Relaxed point defects in CaSrBe4As4 (P-3m1)

Each is one defect in a periodic cell, named by the atoms that it adds and removes. Nearby atoms may have rearranged, and its site needn't be the most stable one. Unless it was free, the lattice is the bulk crystal's, which may come from another functional.

One As vacancy (As27Be28Ca7Sr7, charge +3), loosely relaxed in r2SCAN+rVV10:
69
Lattice="7.7953 6.7509 0 -1.9488 10.1263 0 0 0 13.8405" pbc="T T T"
Ca 1.989 3.408 0.043
Ca 0.008 6.752 0.027
Ca 3.913 6.77 0.022
Ca 1.949 10.137 0.024
Ca 5.822 10.163 0.045
Ca 3.9 13.515 0.038
Ca 5.834 16.852 0.045
As 0.008 2.272 1.849
As 1.957 5.648 1.881
As 5.849 5.648 1.889
As 0.009 9.024 1.881
As 3.906 9.021 1.877
As 1.956 12.389 1.885
As 5.859 12.4 1.888
Be 0.021 4.51 2.497
Be 3.911 4.512 2.505
Be 1.968 7.895 2.515
Be 5.87 7.899 2.495
Be 0.01 11.272 2.497
Be 3.918 11.264 2.506
Be 5.865 14.648 2.504
Be -0.025 2.233 4.185
Be 1.926 5.616 4.2
Be 5.825 5.61 4.201
Be -0.018 8.979 4.201
Be 3.867 8.981 4.195
Be 1.919 12.361 4.201
Be 5.821 12.35 4.198
As -0.011 4.467 4.838
As 3.884 4.483 4.83
As 1.936 7.855 4.828
As 5.84 7.863 4.834
As -0.026 11.233 4.838
As 3.876 11.226 4.829
As 5.837 14.598 4.827
Sr 1.992 3.385 6.834
Sr 5.798 10.135 6.827
Sr 5.818 16.806 6.817
Sr 0.004 6.734 6.862
Sr 3.889 6.75 6.86
Sr 1.933 10.117 6.866
Sr 3.887 13.494 6.858
As 1.953 5.617 8.958
As 5.823 5.609 8.967
As -0.035 9.009 8.965
As 3.889 9.009 8.963
As 1.963 12.378 8.975
As 5.844 12.385 8.972
Be 1.936 7.87 9.621
Be 3.881 4.47 9.675
Be 3.944 11.236 9.681
Be 5.832 14.671 9.685
Be 0.002 5.047 9.782
Be 5.361 7.594 9.785
Be 0.469 10.987 9.794
Be 2.001 5.637 11.316
Be 5.868 5.594 11.321
Be -0.033 8.961 11.322
Be 3.866 9.059 11.317
Be 1.959 12.43 11.325
Be 5.799 12.379 11.326
Be 0.001 2.261 11.574
As 0.014 4.468 11.895
As 1.954 7.879 11.933
As 5.885 7.902 11.887
As -0.033 11.267 11.908
As 3.92 4.513 11.967
As 3.885 11.268 11.968
As 5.845 14.608 11.97

One As vacancy (As27Be28Ca7Sr7, charge +1), relaxed in r2SCAN+rVV10:
69
Lattice="7.7953 6.7509 0 -1.9488 10.1263 0 0 0 13.8405" pbc="T T T"
As 1.941 5.605 1.872
As 5.864 5.635 1.878
As -0.022 9.012 1.874
As 3.901 8.988 1.879
As 1.962 12.406 1.877
As 5.868 12.37 1.884
Be 3.909 4.506 2.541
Be 1.92 7.875 2.535
Be 3.927 11.243 2.547
Be 0.013 4.66 2.603
Be 5.698 7.789 2.603
Be 0.156 11.188 2.609
Be 5.853 14.646 2.551
Be -0.008 2.255 3.963
Be 1.94 5.621 4.2
Be 5.841 5.621 4.205
Be -0.017 8.993 4.203
Be 3.882 9.003 4.204
Be 1.941 12.385 4.206
Be 5.829 12.376 4.208
As -0.001 4.451 4.802
As 3.901 4.502 4.85
As 1.947 7.865 4.838
As 5.889 7.893 4.798
As -0.038 11.264 4.802
As 3.888 11.243 4.85
As 5.85 14.612 4.855
Sr 1.947 3.382 6.922
Sr 0.003 6.733 6.922
Sr 3.913 6.759 6.917
Sr 7.79 6.752 6.92
Sr 1.941 10.128 6.919
Sr 5.852 10.125 6.92
Sr 3.901 13.501 6.933
As 0.006 2.254 8.988
As 1.957 5.627 8.99
As 5.854 5.632 8.998
As 0.005 9.005 8.989
As 3.906 9.006 8.986
As 1.953 12.376 8.996
As 5.854 12.378 8.998
Be 0.019 4.493 9.624
Be 3.913 4.496 9.625
Be 1.967 7.874 9.62
Be 5.866 7.877 9.621
Be 0.012 11.25 9.623
Be 3.916 11.245 9.623
Be 5.865 14.627 9.624
Be -0.019 2.252 11.311
Be 1.934 5.628 11.312
Be 5.828 5.624 11.318
Be -0.017 9 11.312
Be 3.882 9.002 11.312
Be 1.93 12.377 11.32
Be 5.828 12.377 11.317
As -0.009 4.488 11.97
As 3.888 4.491 11.962
As 1.944 7.872 11.95
As 5.845 7.876 11.971
As -0.015 11.249 11.969
As 3.893 11.242 11.961
As 5.84 14.624 11.961
Ca 1.95 3.376 13.835
Ca 0.003 6.744 13.822
Ca 3.892 6.746 13.826
Ca 7.788 6.744 13.832
Ca 1.946 10.126 13.825
Ca 5.843 10.129 13.835
Ca 3.904 13.5 13.823

One Sr vacancy (As28Be28Ca7Sr6, charge -2), loosely relaxed in r2SCAN+rVV10:
69
Lattice="7.7953 6.7509 0 -1.9488 10.1263 0 0 0 13.8405" pbc="T T T"
Ca 1.943 3.366 -0.001
Ca 3.915 6.749 -0.001
Ca -0.006 6.754 0.001
As 0.004 2.26 1.871
As 1.956 5.629 1.892
As 5.85 5.628 1.873
As 0.011 9.003 1.875
As 3.896 9.012 1.87
As 1.967 12.382 1.873
As 5.851 12.369 1.873
Be 0.011 4.49 2.534
Be 3.926 4.495 2.533
Be 1.964 7.882 2.533
Be 3.916 11.248 2.549
Be 5.851 7.88 2.556
Be 0.027 11.257 2.559
Be 5.863 14.611 2.558
Be -0.018 2.227 4.226
Be 1.935 5.625 4.239
Be 5.854 5.635 4.229
Be -0.037 9.016 4.234
Be 3.932 8.984 4.222
Be 1.897 12.342 4.221
Be 5.822 12.425 4.219
As 5.882 7.847 4.841
As -0.047 11.226 4.844
As 5.844 14.665 4.844
As -0.013 4.506 4.855
As 3.889 4.476 4.854
As 1.96 7.87 4.854
As 3.896 11.242 4.871
Sr 1.886 3.295 6.921
Sr -0.047 6.844 6.925
Sr 3.992 6.769 6.92
Sr 5.885 10.029 6.921
Sr 1.861 10.115 6.926
Sr 3.974 13.569 6.925
As 0.007 2.211 8.991
As 1.955 5.633 8.964
As 5.895 5.647 8.991
As -0.03 9.028 8.993
As 3.892 9.004 8.98
As 1.961 12.398 8.979
As 5.86 12.369 8.981
Be 0.027 4.451 9.617
Be 3.952 4.532 9.615
Be 1.92 7.892 9.613
Be 5.888 7.858 9.601
Be -0.004 11.239 9.606
Be 3.914 11.249 9.597
Be 5.868 14.649 9.609
Be -0.013 2.263 11.276
Be 1.935 5.625 11.287
Be 5.824 5.615 11.276
Be 0.001 8.992 11.279
Be 3.889 8.99 11.302
Be 1.925 12.376 11.3
Be 5.84 12.383 11.3
As 3.894 11.243 11.944
As 0 4.505 11.964
As 3.884 4.49 11.964
As 1.956 7.862 11.966
As 5.841 7.868 11.96
As 0 11.245 11.963
As 5.847 14.613 11.965
Ca 7.794 6.75 13.836
Ca 1.944 10.126 13.833
Ca 5.853 10.116 13.83
Ca 3.908 13.504 13.832

One Ca vacancy (As28Be28Ca6Sr7, charge -2), relaxed in r2SCAN+rVV10:
69
Lattice="7.7953 6.7509 0 -1.9488 10.1263 0 0 0 13.8405" pbc="T T T"
As 0.008 2.227 1.879
As 1.956 5.634 1.876
As 5.885 5.644 1.875
As -0.018 9.024 1.875
As 3.897 9.006 1.878
As 1.962 12.394 1.881
As 5.861 12.376 1.881
Be 0.026 4.452 2.522
Be 3.955 4.531 2.519
Be 1.92 7.897 2.516
Be 5.897 7.856 2.477
Be -0.011 11.237 2.482
Be 3.917 11.252 2.499
Be 5.867 14.661 2.483
Be -0.016 2.272 4.175
Be 1.932 5.629 4.201
Be 5.813 5.616 4.172
Be 0.002 8.993 4.175
Be 3.888 8.993 4.204
Be 1.921 12.378 4.204
Be 5.836 12.389 4.205
As 5.841 7.869 4.845
As -0.004 11.247 4.847
As 3.893 11.247 4.841
As 5.845 14.621 4.847
As -0.004 4.509 4.866
As 3.881 4.49 4.864
As 1.955 7.867 4.865
Sr 1.941 3.372 6.923
Sr 3.905 6.746 6.922
Sr 0.002 6.76 6.924
Sr -1.947 10.125 6.917
Sr 1.943 10.129 6.912
Sr 5.845 10.116 6.91
Sr 3.908 13.505 6.91
As 0.002 2.256 8.985
As 1.954 5.63 8.99
As 5.853 5.626 8.985
As 0.008 9.007 8.986
As 3.895 9.009 8.967
As 1.967 12.387 8.968
As 5.851 12.367 8.967
Be 0.012 4.488 9.628
Be 3.926 4.499 9.629
Be 1.961 7.884 9.628
Be 3.915 11.247 9.631
Be 5.846 7.881 9.656
Be 0.034 11.261 9.66
Be 5.866 14.604 9.657
Be -0.015 2.214 11.349
Be 1.937 5.624 11.333
Be 3.933 8.979 11.316
Be 1.897 12.344 11.313
Be 5.826 12.423 11.311
Be 5.864 5.638 11.351
Be -0.044 9.02 11.355
As -0.007 4.5 11.952
As 3.891 4.481 11.953
As 1.955 7.87 11.954
As 5.871 7.85 11.955
As -0.033 11.232 11.957
As 3.895 11.242 11.955
As 5.845 14.648 11.954
Ca 1.916 3.329 13.836
Ca 3.961 6.744 13.837
Ca -0.025 6.801 13.837
Ca 1.896 10.134 13.834
Ca 5.876 10.071 13.834
Ca 3.935 13.546 13.836

One Be vacancy (As28Be27Ca7Sr7, charge -2), relaxed in r2SCAN+rVV10:
69
Lattice="7.7953 6.7509 0 -1.9488 10.1263 0 0 0 13.8405" pbc="T T T"
As 0.006 2.259 1.89
As 1.949 5.63 1.874
As 5.86 5.636 1.871
As 0.003 9.019 1.87
As 3.914 9.009 1.873
As 1.952 12.392 1.872
As 5.85 12.38 1.872
Be 0.014 4.504 2.518
Be 3.915 4.506 2.517
Be 1.965 7.88 2.512
Be 5.864 7.876 2.517
Be 0.018 11.256 2.516
Be 3.913 11.253 2.517
Be 5.865 14.629 2.517
Be -0.019 2.255 4.215
Be 1.929 5.629 4.202
Be 5.827 5.629 4.203
Be -0.019 9.008 4.201
Be 3.88 9.005 4.203
Be 1.932 12.381 4.203
Be 5.829 12.383 4.204
As -0.007 4.503 4.848
As 5.835 7.871 4.849
As -0.004 11.249 4.847
As 3.89 4.498 4.852
As 1.941 7.874 4.851
As 3.891 11.249 4.852
As 5.841 14.626 4.853
Sr 0.001 6.754 6.947
Sr 3.895 6.76 6.946
Sr 1.943 10.135 6.946
Sr 3.896 13.501 6.945
Sr 0.001 0.019 6.954
Sr 1.935 3.369 6.955
Sr 5.851 10.122 6.951
As 0 2.259 8.962
As 1.951 5.635 9
As 5.846 5.638 8.995
As -0.001 9.011 8.998
As 3.9 9.01 8.998
As 1.948 12.382 8.996
As 5.852 12.384 8.995
Be 3.915 4.5 9.625
Be 1.96 7.88 9.632
Be 3.913 11.26 9.625
Be 5.853 14.627 9.624
Be 0.014 4.426 9.691
Be 5.925 7.917 9.69
Be -0.055 11.294 9.69
Be 5.902 12.416 11.35
Be 1.897 5.639 11.357
Be 5.761 5.656 11.351
Be 0.015 9.03 11.353
Be 3.894 8.958 11.351
Be 1.953 12.307 11.351
As 3.874 4.452 11.946
As 3.949 11.249 11.944
As 5.818 14.663 11.942
As 0.004 4.565 11.966
As 5.772 7.83 11.961
As 1.943 7.874 11.953
As 0.065 11.212 11.967
Ca -0.005 0.058 13.743
Ca 5.9 10.099 13.746
Ca 1.906 3.351 13.751
Ca 3.883 6.73 13.803
Ca -0.013 6.771 13.798
Ca 1.981 10.127 13.801
Ca 3.9 13.504 13.81

One interstitial Sr atom (As28Be28Ca7Sr8, charge +2), loosely relaxed in r2SCAN+rVV10:
71
Lattice="7.7953 6.7509 0 -1.9488 10.1263 0 0 0 13.8405" pbc="T T T"
As 0.009 2.373 1.895
As 1.946 5.624 1.9
As 5.732 5.592 1.898
As 0.095 8.935 1.881
As 3.813 9.054 1.859
As 5.842 12.284 1.858
As 2.04 12.428 1.857
Be 5.621 8.021 2.484
Be 0.264 11.366 2.487
Be 5.848 14.353 2.486
Be 3.827 4.479 2.571
Be 0.027 4.574 2.578
Be 2.015 7.816 2.573
Be 3.906 11.252 2.569
Sr -1.945 10.127 3.435
Be 1.943 5.627 4.213
Be 3.826 9.067 4.205
Be 5.821 12.297 4.204
Be 2.032 12.404 4.209
Be 0 2.543 4.277
Be 5.566 5.516 4.277
Be 0.243 8.844 4.275
As 3.805 4.451 4.916
As 0.009 4.599 4.917
As 2.04 7.821 4.915
As 5.736 7.958 4.896
As 0.14 11.296 4.878
As 3.904 11.253 4.875
As 5.839 14.486 4.883
Sr 1.945 3.395 7.023
Sr 3.907 6.722 7.031
Sr 0.014 6.758 7.024
Sr -1.942 10.118 7.017
Sr 1.988 10.127 6.998
Sr 5.841 10.175 7.001
Sr 3.893 13.494 6.992
As -0.004 2.256 9.022
As 1.962 5.635 9.027
As 5.872 5.622 9.023
As 0.019 9.026 9.023
As 3.922 9.006 9.023
As 1.955 12.382 9.021
As 5.857 12.394 9.022
Be 3.92 11.255 9.646
Be 0.018 4.506 9.653
Be 3.922 4.498 9.654
Be 1.979 7.883 9.652
Be 5.867 7.869 9.651
Be 0.019 11.263 9.65
Be 5.88 14.631 9.651
Be -0.03 2.246 11.339
Be 1.929 5.621 11.332
Be 5.831 5.613 11.339
Be -0.016 9.005 11.34
Be 3.874 8.993 11.33
Be 1.927 12.379 11.328
Be 5.833 12.369 11.328
As -0.008 4.483 11.965
As 3.893 4.495 11.967
As 1.932 7.869 11.966
As 5.83 7.852 11.976
As 3.886 11.243 11.955
As -0.02 11.254 11.975
As 5.851 14.617 11.975
Ca 1.962 3.399 13.814
Ca 0.004 6.703 13.808
Ca 3.862 6.749 13.81
Ca 7.783 6.748 13.776
Ca 1.947 10.146 13.777
Ca 5.832 10.114 13.782
Ca 3.912 13.495 13.782

One interstitial Ca atom (As28Be28Ca8Sr7, charge +2), loosely relaxed in r2SCAN+rVV10:
71
Lattice="7.7953 6.7509 0 -1.9488 10.1263 0 0 0 13.8405" pbc="T T T"
As 0.005 2.322 1.905
As 1.947 5.625 1.904
As 5.78 5.609 1.907
As 0.054 8.965 1.896
As 3.826 9.042 1.865
As 5.848 12.303 1.865
As 2.02 12.421 1.864
Be 5.657 7.991 2.478
Be 0.214 11.352 2.48
Be 5.854 14.401 2.479
Be 0.027 4.548 2.58
Be 3.851 4.491 2.576
Be 1.993 7.828 2.578
Be 3.906 11.252 2.562
Ca 0.002 0.001 3.41
Be 1.944 5.627 4.22
Be 3.851 9.053 4.202
Be 5.822 12.328 4.201
Be 2.002 12.389 4.204
Be -0.006 2.485 4.289
Be 5.629 5.526 4.288
Be 0.197 8.883 4.286
As 3.829 4.458 4.91
As 0.003 4.576 4.91
As 2.022 7.836 4.909
As 5.786 7.92 4.879
As 0.08 11.275 4.868
As 3.903 11.253 4.872
As 5.844 14.547 4.871
Sr 1.947 3.391 7.016
Sr 3.901 6.732 7.021
Sr 0.014 6.754 7.016
Sr -1.941 10.122 7.021
Sr 1.983 10.134 6.993
Sr 5.836 10.16 6.995
Sr 3.897 13.491 6.99
As -0.003 2.257 9.021
As 1.961 5.636 9.026
As 5.867 5.623 9.021
As 0.017 9.023 9.021
As 3.916 9.006 9.019
As 1.956 12.384 9.019
As 5.857 12.392 9.019
Be 5.865 7.871 9.65
Be 0.018 11.262 9.649
Be 3.919 11.255 9.644
Be 5.877 14.63 9.65
Be 0.018 4.505 9.652
Be 3.92 4.5 9.652
Be 1.975 7.883 9.651
Be -0.028 2.247 11.338
Be 1.93 5.622 11.334
Be 5.831 5.615 11.338
Be -0.015 9.003 11.339
Be 3.875 8.994 11.331
Be 1.929 12.379 11.33
Be 5.833 12.37 11.33
As -0.008 4.486 11.969
As 3.892 4.494 11.97
As 1.935 7.87 11.97
As 5.831 7.855 11.975
As 3.888 11.242 11.958
As -0.016 11.253 11.974
As 5.85 14.616 11.975
Ca 1.959 3.397 13.816
Ca 0.005 6.71 13.812
Ca 3.868 6.748 13.813
Ca 7.784 6.749 13.772
Ca 1.949 10.143 13.785
Ca 5.833 10.117 13.789
Ca 3.909 13.493 13.789

As in place of one Be atom (As29Be27Ca7Sr7, charge +3), relaxed in r2SCAN+rVV10:
70
Lattice="7.7953 6.7509 0 -1.9488 10.1263 0 0 0 13.8405" pbc="T T T"
As 0.012 8.968 1.849
As 0.004 2.233 1.923
As 1.964 5.632 1.854
As 5.833 5.596 1.853
As 3.877 9.001 1.851
As 1.981 12.371 1.853
As 5.839 12.394 1.853
Be 0.011 4.65 2.416
Be 5.727 7.786 2.402
Be 0.143 11.159 2.415
Be 3.9 4.48 2.51
Be 1.962 7.864 2.506
Be 3.917 11.235 2.506
Be 5.858 14.627 2.505
Be 5.874 5.529 4.131
Be 2.03 5.681 4.135
Be -0.028 8.907 4.127
Be 3.781 9.109 4.131
Be 5.688 12.399 4.133
Be 1.971 12.483 4.138
As -0.005 2.249 4.322
As -0.037 4.636 4.849
As 5.725 7.818 4.838
As 0.146 11.164 4.838
As 3.91 4.546 4.857
As 1.97 7.883 4.865
As 3.829 11.26 4.857
As 5.872 14.583 4.858
Sr 1.983 3.393 7.006
Sr 0.017 6.802 7.048
Sr 5.804 10.157 7.017
Sr 3.901 13.517 6.968
Sr 5.85 16.845 7.006
Sr 3.871 6.736 7.055
Sr 1.986 10.113 7.059
As 0.005 2.261 8.985
As 1.945 5.63 9.031
As 5.855 5.635 9.012
As 0.006 9.026 9.035
As 3.918 9.005 9.038
As 1.96 12.392 9.015
As 5.852 12.393 9.012
Be 0.008 4.499 9.64
Be 3.92 4.506 9.642
Be 5.879 7.878 9.644
Be 0.017 11.277 9.645
Be 3.92 11.263 9.646
Be 5.86 14.636 9.643
Be 1.968 7.88 9.66
Be -0.018 2.236 11.329
Be 1.93 5.609 11.342
Be 5.836 5.611 11.327
Be -0.018 8.983 11.345
Be 3.886 8.984 11.347
Be 1.925 12.364 11.33
Be 5.828 12.352 11.327
As 3.897 4.485 11.947
As 5.841 14.596 11.948
As -0.008 4.466 11.967
As 1.943 7.855 11.959
As 5.854 7.858 11.97
As -0.018 11.237 11.97
As 3.883 11.232 11.95
Ca 1.989 3.39 13.796
Ca -0.004 6.736 13.782
Ca 3.893 6.738 13.785
Ca 1.947 10.113 13.783
Ca 5.807 10.138 13.793
Ca 3.894 13.488 13.778
Ca 5.844 16.812 13.788

As in place of one Be atom (As29Be27Ca7Sr7, charge +1), loosely relaxed in r2SCAN+rVV10:
70
Lattice="7.7953 6.7509 0 -1.9488 10.1263 0 0 0 13.8405" pbc="T T T"
As -0.002 2.271 1.882
As 1.97 5.647 1.858
As 5.834 5.625 1.869
As 0.005 8.995 1.866
As 3.863 9.017 1.868
As 1.989 12.384 1.859
As 5.848 12.413 1.862
Be 3.911 4.488 2.521
Be 0.019 4.63 2.468
Be 5.721 7.83 2.485
Be 1.942 7.876 2.527
Be 0.146 11.197 2.493
Be 3.934 11.255 2.52
Be 5.852 14.65 2.52
Be 2.004 5.63 4.168
Be 5.783 5.557 4.187
Be 0.001 8.901 4.186
Be 3.767 9.041 4.182
Be 2.063 12.395 4.175
Be 5.808 12.42 4.176
As -0.023 2.217 4.335
As 3.892 4.46 4.848
As 0.011 4.721 4.842
As 5.569 7.786 4.847
As 0.264 11.118 4.83
As 3.944 11.25 4.844
As 5.818 14.646 4.844
As 1.903 7.823 4.858
Sr 1.968 3.353 6.931
Sr 7.791 6.749 6.909
Sr 3.9 13.492 6.932
Sr 3.845 6.712 6.991
Sr -0.021 6.801 7.001
Sr 2.017 10.085 6.988
Sr 5.825 10.127 6.952
As 0.005 2.248 8.977
As 1.931 5.611 9.009
As 5.856 5.625 8.989
As 0.001 9.024 9.002
As 3.92 8.986 9.014
As 1.959 12.375 8.992
As 5.845 12.375 9
Be 0.001 4.485 9.635
Be 3.914 4.492 9.629
Be 1.961 7.869 9.638
Be 5.876 7.86 9.634
Be 3.914 11.244 9.637
Be 0.016 11.259 9.628
Be 5.859 14.626 9.63
Be -0.018 2.25 11.325
Be 1.926 5.619 11.329
Be 5.834 5.626 11.315
Be -0.017 9.006 11.324
Be 3.888 8.997 11.33
Be 1.93 12.377 11.316
Be 5.83 12.371 11.324
As 3.893 4.497 11.948
As 5.844 14.62 11.949
As -0.011 4.482 11.969
As 1.941 7.87 11.95
As 5.85 7.871 11.965
As 3.887 11.244 11.953
As -0.013 11.252 11.961
Ca 1.973 3.382 13.831
Ca 0.002 6.755 13.813
Ca 3.893 6.757 13.812
Ca 1.942 10.126 13.81
Ca 5.815 10.138 13.837
Ca 3.901 13.508 13.807
Ca 5.844 16.858 13.835
